Relaxed crystal structures

CsPd2Te3 (P-3m1), relaxed in r2SCAN:
{"group": "P-3m1", "cell": {"a": 7.979, "c": 7.501}, "sites": [["Cs", "2d", "1/3", "2/3", 0.3712], ["Pd", "1a", 0, 0, 0], ["Pd", "3e", 0.5, 0, 0], ["Te", "6i", 0.1707, 0.8293, 0.8236]]}

CsPdTe (C2/m), relaxed in r2SCAN:
{"group": "C2/m", "cell": {"a": 14.354, "b": 4.659, "c": 6.893, "beta": 106.72}, "sites": [["Cs", "4i", 0.1035, 0, 0.2956], ["Pd", "4i", 0.2088, 0, 0.8992], ["Te", "4i", 0.3694, 0, 0.2156]]}

Pt2Te3 (R-3m), relaxed in r2SCAN:
{"group": "R-3m", "cell": {"a": 4.021, "c": 53.207}, "sites": [["Pt", "6c", 0, 0, 0.0517], ["Pt", "6c", 0, 0, 0.1529], ["Te", "6c", 0, 0, 0.2556], ["Te", "6c", 0, 0, 0.3594], ["Te", "6c", 0, 0, 0.4635]]}

BiPd2Te3 (P-3m1), relaxed in r2SCAN:
{"group": "P-3m1", "cell": {"a": 8.18, "c": 5.318}, "sites": [["Bi", "2d", "1/3", "2/3", 0.3036], ["Pd", "1a", 0, 0, 0], ["Pd", "3e", 0.5, 0, 0], ["Te", "6i", 0.1727, 0.8273, 0.7502]]}

PdGeTe (Pca21), relaxed in r2SCAN:
{"group": "Pca2_1", "cell": {"a": 6.318, "b": 6.366, "c": 6.313}, "sites": [["Pd", "4a", 0.0156, 0.2301, 0], ["Ge", "4a", 0.1242, 0.1185, 0.3694], ["Te", "4a", 0.1221, 0.6382, 0.1161]]}
